Relaxed structures: WMo4Si3

In WMo4Si3, every Si atom was replaced by C, Al or Ge. Each began in the structure of WMo4Si3, and the atoms and the lattice relaxed within its symmetry.

WMo4Si3 (I4/mcm), relaxed in PBEsol (VASP):
{"group": "I4/mcm", "cell": {"a": 9.593, "c": 4.915}, "sites": [["Mo", "16k", 0.0758, 0.2245, 0], ["Si", "4a", 0, 0, 0.25], ["Si", "8h", 0.1683, 0.3317, 0.5], ["W", "4b", 0, 0.5, 0.25]]}

WMo4C3 (I4/mcm), unstable to distortion according to a learned potential, relaxed in PBEsol (VASP):
{"group": "I4/mcm", "cell": {"a": 8.472, "c": 5.083}, "sites": [["C", "4a", 0, 0, 0.25], ["C", "8h", 0.1638, 0.3362, 0.5], ["Mo", "16k", 0.0714, 0.21, 0], ["W", "4b", 0, 0.5, 0.25]]}

WMo4Al3 (I4/mcm), relaxed in PBEsol (VASP):
{"group": "I4/mcm", "cell": {"a": 9.861, "c": 4.98}, "sites": [["Al", "4a", 0, 0, 0.25], ["Al", "8h", 0.1734, 0.3266, 0.5], ["Mo", "16k", 0.0712, 0.2356, 0], ["W", "4b", 0, 0.5, 0.25]]}

WMo4Ge3 (I4/mcm), relaxed in PBEsol (VASP):
{"group": "I4/mcm", "cell": {"a": 9.785, "c": 4.977}, "sites": [["Ge", "4a", 0, 0, 0.25], ["Ge", "8h", 0.1694, 0.3306, 0.5], ["Mo", "16k", 0.0758, 0.2301, 0], ["W", "4b", 0, 0.5, 0.25]]}

WMo4Al3 (I4/mcm), held on the lattice of WMo4Si3, relaxed in r2SCAN (VASP):
{"group": "I4/mcm", "cell": {"a": 9.63, "c": 4.937}, "sites": [["Al", "4a", 0, 0, 0.25], ["Al", "8h", 0.1728, 0.3272, 0.5], ["Mo", "16k", 0.0718, 0.2325, 0], ["W", "4b", 0, 0.5, 0.25]]}

WMo4Al3 (I4/mcm), held on the lattice of WMo4Si3, relaxed in PBEsol (VASP):
{"group": "I4/mcm", "cell": {"a": 9.593, "c": 4.915}, "sites": [["Al", "4a", 0, 0, 0.25], ["Al", "8h", 0.173, 0.327, 0.5], ["Mo", "16k", 0.0718, 0.2329, 0], ["W", "4b", 0, 0.5, 0.25]]}
